Relaxed crystal structures

CaCu3Mn2Ru2O12 (Pn-3), relaxed in r2SCAN:
{"group": "Pn-3", "origin": 2, "cell": {"a": 7.319}, "sites": [["Ca", "2a", 0.25, 0.25, 0.25], ["Cu", "6d", 0.25, 0.75, 0.75], ["Mn", "4b", 0, 0, 0], ["Ru", "4c", 0.5, 0.5, 0.5], ["O", "24h", 0.2466, 0.4266, 0.5547]]}
